Relaxed structures from a DFT study of these cases:
- tetrakis(dimethylamido)hafnium adsorbed on a full inhibitor layer of ethanol (bound by EtOH → C2H5O* + ½ H2; 5.4 per nm²) on bare Co(0001)
- the reaction Hf(NMe2)4 → C8H23HfN4* + H* (by C-H scission; Hf(NMe2)4 = tetrakis(dimethylamido)hafnium) at a full inhibitor layer of ethanol (bound by EtOH → C2H5O* + ½ H2; 5.4 per nm²) on bare Co(0001)
- the reaction [C2H5O]* + Hf(NMe2)4 → NMe2* + [C2H5O]Hf(NMe2)3 (Hf(NMe2)4 = tetrakis(dimethylamido)hafnium) at a full inhibitor layer of ethanol (bound by EtOH → C2H5O* + ½ H2; 5.4 per nm²) on bare Co(0001)
- tetrakis(dimethylamido)hafnium adsorbed on a full inhibitor layer of ethanol (bound by EtOH → C2H5O* + ½ H2; 5.4 per nm²), less one molecule per cell, on bare Co(0001)
- the reaction Hf(NMe2)4 → C8H23HfN4* + H* (by C-H scission; Hf(NMe2)4 = tetrakis(dimethylamido)hafnium) at a full inhibitor layer of ethanol (bound by EtOH → C2H5O* + ½ H2; 5.4 per nm²), less one molecule per cell, on bare Co(0001)
- the reaction [C2H5O]* + Hf(NMe2)4 → NMe2* + [C2H5O]Hf(NMe2)3 (Hf(NMe2)4 = tetrakis(dimethylamido)hafnium) at a full inhibitor layer of ethanol (bound by EtOH → C2H5O* + ½ H2; 5.4 per nm²), less one molecule per cell, on bare Co(0001)
- the reaction Hf(NMe2)4 → Hf(NMe2)3* + NMe2* (Hf(NMe2)4 = tetrakis(dimethylamido)hafnium) at a full inhibitor layer of ethanol (bound by EtOH → C2H5O* + ½ H2; 5.4 per nm²), less one molecule per cell, on bare Co(0001)

They can include metastable forms and reference structures, such as a clean host or a free molecule. Learned potentials proposed many of the starting structures, and made any amorphous part.

A slab (C24Co112H64HfN4O8, net moment 202.9 μB), relaxed in r2SCAN+rVV10 with the first 56 atoms held:
213
Lattice="13.0347 0 0 -6.5174 11.2884 0 0 0 30" pbc="T T F"
Co 3.724 0.537 6
Co 10.242 0.537 6
Co -0.466 1.344 6
Co 6.052 1.344 6
Co 1.862 2.15 6
Co 8.38 2.15 6
Co 4.19 2.957 6
Co 10.707 2.957 6
Co 0 3.763 6
Co 6.517 3.763 6
Co 2.328 4.569 6
Co 8.845 4.569 6
Co -1.862 5.375 6
Co 4.655 5.375 6
Co 0.465 6.182 6
Co 6.983 6.182 6
Co -3.724 6.988 6
Co 2.793 6.988 6
Co -1.397 7.794 6
Co 5.121 7.794 6
Co 0.931 8.601 6
Co 7.448 8.601 6
Co -3.259 9.407 6
Co 3.259 9.407 6
Co -0.931 10.213 6
Co 5.586 10.213 6
Co -5.121 11.02 6
Co 1.397 11.02 6
Co 5.121 0.269 8.001
Co 11.638 0.269 8.001
Co 0.931 1.075 8.001
Co 7.448 1.075 8.001
Co 3.259 1.881 8.001
Co 9.776 1.881 8.001
Co -0.931 2.688 8.001
Co 5.586 2.688 8.001
Co 1.397 3.494 8.001
Co 7.914 3.494 8.001
Co 3.724 4.3 8.001
Co 10.242 4.3 8.001
Co -0.465 5.107 8.001
Co 6.052 5.107 8.001
Co 1.862 5.913 8.001
Co 8.38 5.913 8.001
Co -2.328 6.719 8.001
Co 4.19 6.719 8.001
Co 0 7.526 8.001
Co 6.517 7.526 8.001
Co -4.19 8.332 8.001
Co 2.328 8.332 8.001
Co -1.862 9.138 8.001
Co 4.655 9.138 8.001
Co 0.466 9.945 8.001
Co 6.983 9.945 8.001
Co -3.724 10.751 8.001
Co 2.793 10.751 8.001
Co 3.702 0.541 10.018
Co -0.455 1.336 10.035
Co 6.078 1.35 10.04
Co 0.031 3.79 10.022
Co 8.873 4.578 10.039
Co 0.461 6.217 10.014
Co 2.814 7.02 10.013
Co 3.278 9.422 10.044
Co -0.927 10.208 10.03
Co 1.41 11.027 10.024
Co 10.255 0.556 10.1
Co 1.856 2.161 10.072
Co 8.41 2.151 10.085
Co 4.22 2.968 10.066
Co 10.705 2.968 10.063
Co 6.537 3.778 10.056
Co 2.348 4.571 10.077
Co -1.851 5.396 10.071
Co 4.659 5.371 10.057
Co 6.99 6.191 10.053
Co -3.706 7.008 10.111
Co -1.396 7.78 10.129
Co 5.127 7.818 10.078
Co 0.954 8.615 10.096
Co 7.472 8.596 10.063
Co -3.269 9.4 10.092
Co 5.592 10.232 10.07
Co -5.119 11.017 10.064
Co 5.076 0.308 11.887
Co -0.856 2.72 11.88
Co 8.371 5.851 11.94
Co 1.86 5.967 11.899
Co 11.643 0.329 12.038
Co 0.916 1.086 11.989
Co 7.461 1.071 12.025
Co 3.301 1.914 11.978
Co 5.655 2.685 12.015
Co 7.952 3.491 12.01
Co 10.267 4.293 12.02
Co -0.378 5.128 11.987
Co 6.033 5.119 12.007
Co 4.179 6.683 11.984
Co 6.477 7.519 12.039
Co 2.354 8.291 12.042
Co -1.855 9.196 12.005
Co 4.683 9.205 12.028
Co 6.961 9.914 12.039
Co 0.425 9.999 11.998
Co -3.681 10.763 12.027
Co 2.724 10.761 11.989
Co 9.866 1.905 12.144
Co 1.413 3.496 12.083
Co 3.705 4.265 12.09
Co 0.056 7.587 12.07
Co -2.365 6.753 12.165
Co -4.177 8.271 12.178
H 7.395 8.529 13.016
O 5.507 6.418 13.423
O 3.253 9.413 13.436
O -5.12 11.072 13.412
O 7.008 2.461 13.452
O 2.809 3.12 13.527
O -1.593 5.365 13.498
O -0.486 8.981 13.464
O 10.817 1.142 13.707
H 7.877 5.739 13.984
H -2.408 7.559 14.081
C -3.451 7.914 14.13
H -0.514 2.163 14.305
H -3.371 8.973 14.406
H 6.565 0.019 14.54
H -0.566 6.811 14.521
H 3.132 1.373 14.569
C 11.468 2.02 14.617
H 11.004 3.013 14.566
H 0.782 4.727 14.583
H 9.455 5.224 14.62
H 1.902 10.375 14.624
C 3.2 2.455 14.731
C -1.04 5.848 14.731
H 3.251 5.848 14.667
C 2.9 9.938 14.722
H 5.783 10.117 14.702
C 6.885 2.7 14.844
C 5.255 6.617 14.806
C -5.286 10.989 14.826
H -1.674 11.042 14.807
H 4.256 2.679 14.902
C 8.573 5.83 14.856
H 4.988 7.668 14.931
C -0.471 9.254 14.859
H 3.584 10.758 14.941
H 6.584 3.747 14.988
H 7.07 8.944 15.025
N 8.863 7.207 15.149
C -0.674 10.727 15.122
H 0.934 0.687 15.19
H 6.083 2.067 15.238
H 8.98 3.023 15.17
H 4.464 4.666 15.175
C 6.723 9.956 15.238
C 0.007 4.945 15.324
C 4.15 5.705 15.276
H -1.259 8.665 15.339
H 0.483 8.909 15.264
H -4.315 10.75 15.278
H 8.457 1.355 15.387
H -1.854 6.021 15.444
H 6.176 6.437 15.368
H 2.434 7.975 15.507
C 8.176 2.395 15.557
H -0.408 4.006 15.682
H 8.046 5.351 15.694
H 1.326 2.618 15.787
C 2.909 8.905 15.828
C 2.381 2.845 15.938
H 11.871 0.529 16.142
C 11.42 1.515 16.05
H 2.472 3.906 16.165
H 0.476 5.455 16.172
H 3.919 8.679 16.167
H -0.543 10.96 16.183
H 3.898 5.889 16.322
H 6.535 10.051 16.311
H 10.395 1.456 16.415
H 8.075 2.568 16.633
H -1.065 2.198 16.706
H 2.354 9.296 16.687
H 2.731 2.273 16.804
H 9.894 4.694 16.968
H -2.877 10.932 16.974
H -2.186 9.308 17.072
Hf -4.357 7.559 17.191
H -1.527 4.915 17.646
C -2.824 10.029 17.598
H 5.963 4.859 17.702
H 4.881 7.087 17.664
H 5.887 8.528 17.721
C -2.598 5.069 17.84
N 6.955 6.72 17.88
N -4.133 9.468 17.856
H 1.358 0.025 17.961
H 7.679 4.768 18.141
N -2.897 6.463 18.097
C 5.776 7.52 18.131
C 6.763 5.345 18.284
H -2.303 10.3 18.53
C -4.973 10.408 18.56
H 10.169 4.434 18.699
H 7.096 9.965 18.81
H -1.025 6.899 18.987
C -2.103 6.955 19.206
H 5.566 7.618 19.208
H 6.487 5.266 19.346
H -2.349 7.994 19.432
H -4.505 10.734 19.5
H -2.278 6.365 20.118

A slab (C24Co112H64HfN4O8, net moment 203.2 μB), relaxed in r2SCAN+rVV10 with the first 56 atoms held:
213
Lattice="13.0347 0 0 -6.5174 11.2884 0 0 0 30" pbc="T T F"
Co 3.724 0.537 6
Co 10.242 0.537 6
Co -0.466 1.344 6
Co 6.052 1.344 6
Co 1.862 2.15 6
Co 8.38 2.15 6
Co 4.19 2.957 6
Co 10.707 2.957 6
Co 0 3.763 6
Co 6.517 3.763 6
Co 2.328 4.569 6
Co 8.845 4.569 6
Co -1.862 5.375 6
Co 4.655 5.375 6
Co 0.465 6.182 6
Co 6.983 6.182 6
Co -3.724 6.988 6
Co 2.793 6.988 6
Co -1.397 7.794 6
Co 5.121 7.794 6
Co 0.931 8.601 6
Co 7.448 8.601 6
Co -3.259 9.407 6
Co 3.259 9.407 6
Co -0.931 10.213 6
Co 5.586 10.213 6
Co -5.121 11.02 6
Co 1.397 11.02 6
Co 5.121 0.269 8.001
Co 11.638 0.269 8.001
Co 0.931 1.075 8.001
Co 7.448 1.075 8.001
Co 3.259 1.881 8.001
Co 9.776 1.881 8.001
Co -0.931 2.688 8.001
Co 5.586 2.688 8.001
Co 1.397 3.494 8.001
Co 7.914 3.494 8.001
Co 3.724 4.3 8.001
Co 10.242 4.3 8.001
Co -0.465 5.107 8.001
Co 6.052 5.107 8.001
Co 1.862 5.913 8.001
Co 8.38 5.913 8.001
Co -2.328 6.719 8.001
Co 4.19 6.719 8.001
Co 0 7.526 8.001
Co 6.517 7.526 8.001
Co -4.19 8.332 8.001
Co 2.328 8.332 8.001
Co -1.862 9.138 8.001
Co 4.655 9.138 8.001
Co 0.466 9.945 8.001
Co 6.983 9.945 8.001
Co -3.724 10.751 8.001
Co 2.793 10.751 8.001
Co 3.707 0.545 10.023
Co 6.078 1.359 10.042
Co 10.717 2.954 10.047
Co 0.011 3.78 10.01
Co 8.841 4.576 10.004
Co -1.859 5.4 10.046
Co 0.467 6.218 10.045
Co 2.825 7.019 10.023
Co 3.276 9.415 10.036
Co -0.925 10.207 10.028
Co 1.396 11.028 10.022
Co 10.25 0.545 10.083
Co -0.451 1.346 10.058
Co 1.861 2.159 10.07
Co 8.409 2.161 10.081
Co 4.217 2.971 10.063
Co 6.527 3.785 10.061
Co 2.336 4.567 10.06
Co 4.652 5.375 10.064
Co 6.986 6.2 10.055
Co -3.698 7.012 10.098
Co 5.135 7.82 10.085
Co 0.95 8.598 10.107
Co 7.484 8.598 10.064
Co -3.256 9.401 10.092
Co 5.599 10.231 10.065
Co -5.116 11.016 10.059
Co -1.382 7.783 10.174
Co 5.088 0.316 11.886
Co 10.213 4.317 11.892
Co 8.398 5.864 11.933
Co 1.892 5.974 11.89
Co 11.651 0.31 12.005
Co 0.93 1.104 11.984
Co 7.477 1.089 12.041
Co 3.302 1.934 11.988
Co -0.933 2.706 11.985
Co 5.641 2.695 12.011
Co 7.936 3.501 12.027
Co -0.444 5.094 11.957
Co 6.031 5.136 12.01
Co 4.193 6.699 12.007
Co 6.502 7.531 12.046
Co -1.846 9.22 12.019
Co 4.686 9.219 12.026
Co 6.979 9.917 12.044
Co 0.44 9.983 11.985
Co -3.67 10.778 12.024
Co 2.735 10.766 11.965
Co 9.831 1.876 12.096
Co 1.382 3.495 12.053
Co 3.69 4.28 12.074
Co 2.339 8.303 12.054
Co -2.368 6.721 12.23
Co -4.145 8.275 12.182
Co 0.063 7.54 12.267
H 7.415 8.543 13.03
O 5.551 6.451 13.433
O 3.279 9.433 13.447
O -5.101 11.097 13.402
O 6.964 2.488 13.465
O 2.779 3.173 13.519
O -0.854 6.213 13.505
O -0.468 9.086 13.502
O 11.219 1.665 13.553
H 8.057 5.691 14.042
H -2.343 7.682 14.189
C -3.398 7.976 14.174
H -3.406 9.049 14.401
H 6.57 0.159 14.526
H 3.053 1.45 14.606
H -0.452 2.784 14.607
H 2.03 10.549 14.627
C 11.548 2.429 14.711
C 3.138 2.532 14.745
H 10.913 3.324 14.709
H 1.309 5.243 14.704
H 9.677 5.339 14.673
H 3.337 6.021 14.735
C 3.046 10.142 14.668
H 5.811 10.184 14.695
H 3.729 10.996 14.695
C 6.848 2.794 14.845
C 5.379 6.627 14.831
C -5.278 11.083 14.815
H -1.653 11.123 14.829
H 4.196 2.737 14.931
H 6.588 3.856 14.942
C 8.738 5.861 14.914
C -0.693 5.959 14.895
C -0.38 9.386 14.884
H 1.188 6.98 14.989
H 5.185 7.688 15.003
H 0.926 0.795 15.129
H 8.955 3.039 15.129
H 4.459 4.724 15.148
H -1.108 4.972 15.116
H 7.104 9.041 15.081
C -0.636 10.853 15.132
N -4.123 7.256 15.187
H 0.616 9.103 15.239
H 6.026 2.207 15.268
C 4.232 5.778 15.309
C 0.767 6.011 15.261
H 6.311 6.37 15.343
C 6.741 10.055 15.256
H -4.31 10.877 15.288
H -1.106 8.767 15.423
H 8.356 1.413 15.469
H -1.274 6.69 15.47
C 8.13 2.476 15.568
H 1.24 2.879 15.721
H 8.267 5.342 15.763
H 2.668 8.342 15.807
C 2.308 2.973 15.93
C 3.214 9.282 15.902
C 11.393 1.692 16.026
H 12.027 0.809 16.068
H 4.261 9.052 16.094
H 10.364 1.385 16.204
H 2.51 4.006 16.203
H -0.496 11.108 16.186
H 0.913 5.844 16.332
H 6.532 10.185 16.322
H 4.026 5.932 16.371
H 8.054 2.724 16.631
H 2.543 2.337 16.788
H -1.343 2.362 16.838
H 2.824 9.82 16.773
H -2.926 11.101 16.943
H 10.134 4.859 16.98
H -2.179 9.501 17.003
Hf -4.267 7.652 17.218
H -1.265 5.202 17.55
C -2.825 10.193 17.556
H 5.023 7.09 17.685
H 6.014 8.54 17.729
H 6.159 4.862 17.801
C -2.332 5.28 17.813
N -4.105 9.583 17.847
N 7.099 6.751 17.95
H 1.328 0.104 17.994
N -2.717 6.648 18.083
C 5.904 7.54 18.16
H 7.869 4.83 18.275
C 6.934 5.385 18.385
H -2.286 10.476 18.474
C -4.956 10.489 18.581
H -2.494 4.635 18.691
H -0.842 7.228 18.88
H 7.135 10.014 18.854
C -1.908 7.2 19.154
H 5.673 7.663 19.23
H 6.639 5.325 19.444
H -2.222 8.216 19.398
H -4.474 10.826 19.51
H -1.99 6.596 20.07

A slab (C16Co112H40O8, net moment 203.1 μB), relaxed in r2SCAN+rVV10 with the first 56 atoms held:
176
Lattice="13.0347 0 0 -6.5174 11.2884 0 0 0 25" pbc="T T F"
Co 3.724 0.537 6
Co 10.242 0.537 6
Co -0.466 1.344 6
Co 6.052 1.344 6
Co 1.862 2.15 6
Co 8.38 2.15 6
Co 4.19 2.957 6
Co 10.707 2.957 6
Co 0 3.763 6
Co 6.517 3.763 6
Co 2.328 4.569 6
Co 8.845 4.569 6
Co -1.862 5.375 6
Co 4.655 5.375 6
Co 0.465 6.182 6
Co 6.983 6.182 6
Co -3.724 6.988 6
Co 2.793 6.988 6
Co -1.397 7.794 6
Co 5.121 7.794 6
Co 0.931 8.601 6
Co 7.448 8.601 6
Co -3.259 9.407 6
Co 3.259 9.407 6
Co -0.931 10.213 6
Co 5.586 10.213 6
Co -5.121 11.02 6
Co 1.397 11.02 6
Co 5.121 0.269 8.001
Co 11.638 0.269 8.001
Co 0.931 1.075 8.001
Co 7.448 1.075 8.001
Co 3.259 1.881 8.001
Co 9.776 1.881 8.001
Co -0.931 2.688 8.001
Co 5.586 2.688 8.001
Co 1.397 3.494 8.001
Co 7.914 3.494 8.001
Co 3.724 4.3 8.001
Co 10.242 4.3 8.001
Co -0.465 5.107 8.001
Co 6.052 5.107 8.001
Co 1.862 5.913 8.001
Co 8.38 5.913 8.001
Co -2.328 6.719 8.001
Co 4.19 6.719 8.001
Co 0 7.526 8.001
Co 6.517 7.526 8.001
Co -4.19 8.332 8.001
Co 2.328 8.332 8.001
Co -1.862 9.138 8.001
Co 4.655 9.138 8.001
Co 0.466 9.945 8.001
Co 6.983 9.945 8.001
Co -3.724 10.751 8.001
Co 2.793 10.751 8.001
Co 3.712 0.559 10.022
Co 10.722 2.953 10.05
Co 0.015 3.788 10.022
Co 8.845 4.568 10.009
Co -3.697 7 10.008
Co 2.835 7.009 10.027
Co 7.455 8.613 10.034
Co -3.24 9.426 10.028
Co 3.274 9.418 10.029
Co -0.919 10.217 10.039
Co 1.393 11.027 10.032
Co 10.252 0.544 10.092
Co -0.447 1.346 10.077
Co 6.078 1.365 10.051
Co 1.859 2.164 10.083
Co 8.41 2.159 10.088
Co 4.219 2.976 10.065
Co 6.53 3.793 10.066
Co 2.337 4.571 10.067
Co -1.847 5.39 10.053
Co 4.653 5.381 10.083
Co 0.465 6.221 10.074
Co 6.985 6.208 10.057
Co -1.378 7.805 10.15
Co 5.13 7.816 10.121
Co 0.944 8.599 10.108
Co 5.589 10.231 10.064
Co -5.119 11.026 10.051
Co 5.08 0.309 11.892
Co 10.209 4.313 11.903
Co 8.421 5.902 11.92
Co 1.888 5.968 11.915
Co -4.159 8.302 11.918
Co 11.655 0.293 12.031
Co 0.952 1.093 12.009
Co 7.471 1.089 12.048
Co 3.307 1.921 11.995
Co -0.931 2.723 12.003
Co 5.65 2.713 12.026
Co 7.944 3.523 12.041
Co -0.427 5.096 12.024
Co 6.052 5.149 12.02
Co 2.327 8.275 12.02
Co -1.884 9.181 12.043
Co 4.705 9.203 12.047
Co 6.982 9.899 12.023
Co 0.426 9.977 12.004
Co -3.681 10.745 12.003
Co 2.719 10.778 11.973
Co 9.844 1.877 12.098
Co 1.388 3.5 12.075
Co 3.7 4.279 12.07
Co -2.361 6.7 12.061
Co 4.196 6.687 12.074
Co 6.552 7.551 12.067
Co 0.033 7.522 12.335
O 3.194 9.441 13.365
O -5.077 10.983 13.409
O 11.344 1.607 13.508
O 7.016 2.46 13.46
O 2.814 3.162 13.505
O -1.11 6.262 13.494
O 5.665 6.477 13.456
O -0.546 9.092 13.506
H 4.927 0.009 14.554
H -0.014 2.061 14.585
H 2.997 1.506 14.704
H -4.934 8.595 14.719
C 2.807 9.64 14.721
H 1.765 9.976 14.715
C -1.094 1.954 14.755
C 3.187 2.58 14.755
H -2.1 5.07 14.825
C -1.39 5.908 14.843
C 5.938 6.388 14.847
C -4.846 10.745 14.798
H 4.269 2.7 14.869
C 7.145 2.684 14.857
H 9.286 2.743 14.864
C -0.852 9.306 14.879
H 7.041 3.757 15.043
H 0.392 4.749 14.984
H 6.971 6.03 14.968
H 2.406 7.563 15.04
H 6.548 9.38 15.007
H -3.765 10.758 14.978
H 0.105 11.23 15.032
H 8.608 1.135 15.123
H -1.469 2.939 15.058
H 5.011 4.477 15.08
H -1.832 8.857 15.083
H 3.421 10.444 15.132
C -5.421 9.423 15.242
C -0.874 10.781 15.205
H -1.894 6.751 15.328
H 5.891 7.394 15.274
H 1.228 0.281 15.367
H 6.323 2.168 15.37
C 8.48 2.194 15.357
H 3.934 5.84 15.352
C 4.947 5.472 15.515
C 2.949 8.376 15.53
H -0.104 8.78 15.487
H 5.461 11.226 15.497
C -0.117 5.527 15.555
H 0.558 6.383 15.632
H 3.996 8.089 15.617
C 11.687 0.932 15.839
H 1.391 2.927 15.906
C 2.452 3.177 15.933
H 2.546 4.262 15.951
H 10.64 0.91 16.136
H -1.164 10.945 16.247
H -5.286 9.295 16.321
H 8.564 2.334 16.439
H 2.545 8.521 16.537
H -0.326 5.154 16.561
H 5.133 5.405 16.59
H 12.284 1.18 16.722
H 2.872 2.778 16.861

A slab (C16Co112H40O8, net moment 203.2 μB), relaxed in r2SCAN+rVV10 with the first 56 atoms held:
176
Lattice="13.0347 0 0 -6.5174 11.2884 0 0 0 25" pbc="T T F"
Co 3.724 0.537 6
Co 10.242 0.537 6
Co -0.466 1.344 6
Co 6.052 1.344 6
Co 1.862 2.15 6
Co 8.38 2.15 6
Co 4.19 2.957 6
Co 10.707 2.957 6
Co 0 3.763 6
Co 6.517 3.763 6
Co 2.328 4.569 6
Co 8.845 4.569 6
Co -1.862 5.375 6
Co 4.655 5.375 6
Co 0.465 6.182 6
Co 6.983 6.182 6
Co -3.724 6.988 6
Co 2.793 6.988 6
Co -1.397 7.794 6
Co 5.121 7.794 6
Co 0.931 8.601 6
Co 7.448 8.601 6
Co -3.259 9.407 6
Co 3.259 9.407 6
Co -0.931 10.213 6
Co 5.586 10.213 6
Co -5.121 11.02 6
Co 1.397 11.02 6
Co 5.121 0.269 8.001
Co 11.638 0.269 8.001
Co 0.931 1.075 8.001
Co 7.448 1.075 8.001
Co 3.259 1.881 8.001
Co 9.776 1.881 8.001
Co -0.931 2.688 8.001
Co 5.586 2.688 8.001
Co 1.397 3.494 8.001
Co 7.914 3.494 8.001
Co 3.724 4.3 8.001
Co 10.242 4.3 8.001
Co -0.465 5.107 8.001
Co 6.052 5.107 8.001
Co 1.862 5.913 8.001
Co 8.38 5.913 8.001
Co -2.328 6.719 8.001
Co 4.19 6.719 8.001
Co 0 7.526 8.001
Co 6.517 7.526 8.001
Co -4.19 8.332 8.001
Co 2.328 8.332 8.001
Co -1.862 9.138 8.001
Co 4.655 9.138 8.001
Co 0.466 9.945 8.001
Co 6.983 9.945 8.001
Co -3.724 10.751 8.001
Co 2.793 10.751 8.001
Co 0.014 3.764 10.034
Co 6.515 3.776 10.047
Co -1.854 5.387 10.045
Co 0.482 6.195 10.012
Co 7.02 6.192 10.015
Co -1.394 7.816 10.046
Co 0.937 8.623 10.034
Co 7.473 8.606 10.041
Co 1.396 11.044 10.039
Co 3.729 0.556 10.084
Co 10.247 0.562 10.086
Co -0.461 1.338 10.063
Co 6.059 1.351 10.103
Co 1.878 2.143 10.099
Co 8.397 2.173 10.078
Co 4.207 2.977 10.091
Co 10.722 2.972 10.052
Co 2.331 4.564 10.057
Co 8.865 4.584 10.059
Co 4.634 5.407 10.054
Co -3.709 7.001 10.073
Co 2.84 6.993 10.064
Co 5.1 7.795 10.061
Co -3.252 9.421 10.083
Co 3.266 9.434 10.052
Co -0.922 10.233 10.057
Co 5.599 10.22 10.076
Co -5.107 11.03 10.052
Co -0.427 5.127 11.923
Co 6.008 5.185 11.908
Co 1.864 5.953 11.926
Co 0.016 7.505 11.937
Co 6.474 7.531 11.925
Co 2.303 8.319 11.922
Co 11.619 0.25 12.031
Co 0.876 1.091 12.032
Co 7.508 1.096 12.04
Co 9.779 1.884 12.025
Co -0.864 2.7 12.014
Co 1.403 3.488 12.032
Co 7.879 3.57 12.005
Co 10.255 4.327 12.003
Co 8.351 5.883 12.044
Co -2.259 6.716 12.003
Co -4.171 8.338 12.028
Co -1.847 9.136 11.996
Co 4.668 9.147 12.045
Co 6.986 9.867 11.99
Co 0.538 9.954 12.018
Co 2.787 10.743 12.035
Co -3.709 10.763 12.034
Co 5.075 0.312 12.059
Co 3.295 1.931 12.081
Co 5.639 2.696 12.058
Co 3.739 4.313 12.059
Co 4.162 6.748 12.422
O 7.076 2.468 13.435
O 10.759 3.009 13.405
O -3.662 6.965 13.41
O -0.87 10.168 13.39
O -5.175 10.985 13.383
O 2.703 3.405 13.508
O 4.131 10.447 13.471
O 3.998 6.807 14.229
H 1.139 4.133 14.644
H 6.031 6.717 14.606
C 2.218 3.966 14.746
H -2.272 6.258 14.746
H 6.477 9.095 14.708
H 1.834 11.033 14.673
H -0.128 2.33 14.832
C 7.096 2.794 14.819
C 11.027 3.337 14.764
H -1.561 4.339 14.785
C -3.227 6.794 14.761
H -0.744 8.645 14.754
C -0.848 9.738 14.751
C 3.798 10.206 14.84
C -5.396 10.893 14.789
H 6.826 3.85 14.913
H 2.688 4.946 14.87
H -4.836 8.817 14.912
H 3.464 9.165 14.921
H -2.97 9.803 14.903
H 0.262 0.23 15.033
H 5.155 1.969 15.098
H 8.542 5.103 15.069
C 5.067 6.761 15.139
H 9.552 0.904 15.227
H 8.12 2.669 15.187
H -3.035 7.78 15.191
C 7.375 9.468 15.204
H 0.043 10.15 15.234
H 1.997 0.013 15.3
H 10.077 3.382 15.307
C 2.716 11.152 15.308
H 11.551 1.344 15.388
C -1.062 2.349 15.397
H 4.708 10.322 15.44
H 4.915 4.647 15.49
C -2.107 10.17 15.458
H -2.177 11.257 15.502
H 6.47 0.889 15.585
C 6.134 1.924 15.582
C 8.785 6.039 15.573
H 2.056 2.069 15.744
H 7.867 6.616 15.684
H 5.071 7.687 15.734
C 2.493 3.053 15.914
H 3.562 2.934 16.087
C 4.948 5.57 16.072
H 7.236 9.402 16.288
H 2.445 10.944 16.347
H -0.846 2.631 16.431
H -2.14 9.771 16.476
H 6.035 2.265 16.616
H 9.18 5.813 16.568
H 4.036 5.63 16.668
H 2.048 3.472 16.821
H 5.805 5.524 16.751
